Computed properties of Li5AgTe3 (P-62m)

This crystal was modelled from K5AgSe3 (P-62m; itself a randomly generated crystal) by replacing Se by Te, then replacing K by Na, then replacing Na by Li.

How was it computed?
We optimised the atoms and lattice with plane-wave r2SCAN in our DFT code, keeping the symmetry. We then ran the hybrid HSE06@PBE (GPAW) on the result. For comparison we relaxed it with PBEsol (GPAW) and the machine-learned potential PET-OMAD-S.

Computing times, on virtual CPUs of a shared Intel Xeon (Granite Rapids) server
Method | k-points | One run
r2SCAN (our DFT code) | 4×4×7 | not given
r2SCAN (VASP) | 4×4×7 | not given
PBEsol (GPAW) | 4×4×7 | 74 s on 2 CPUs
HSE06@PBE (GPAW) | 2×2×4 | 38 s on 2 CPUs
PET-OMAD-S | n/a | under 1 s on 1 CPU
One run is the wall time to compute the 9-atom cell from scratch, at fixed geometry with those k-points, plus any analysis of its bands, orbitals and charges, which differs between methods.

A machine-learned potential finds that this structure, once disturbed, distorts and gains at least 162 meV per atom. Spin-orbit coupling is left out of the properties listed below, though the crystal holds Te.

Where are the atoms?
Hexagonal, P-62m (No. 189), with a = 7.943 Å, c = 4.232 Å
Li 3g (0, 0.2687, 1/2), 2c (1/3, 2/3, 0)
Te 3f (0, 0.6624, 0)
Ag 1a (0, 0, 0)

What does the calculation predict?
Property | Method and value
Band gap (eV) | r2SCAN gives 0.61, HSE06@PBE gives 0.83, PBEsol gives 0.05
Formation energy (eV/atom) | r2SCAN gives −0.783, PBEsol gives −0.647, PET-OMAD-S gives −0.656
Volume per atom (Å³) | r2SCAN gives 25.69, PBEsol gives 24.81, PET-OMAD-S gives 24.35
Harmonic-mean electron mass (m_e) | r2SCAN gives 0.538
Harmonic-mean hole mass (m_e) | r2SCAN gives 0.57

In r2SCAN the gap is indirect; the valence edge is mainly Te p.

What is known of its stability?
At 0 K, PET-OMAD-S finds it unstable, with imaginary vibration at the zone centre (down to 47i cm⁻¹).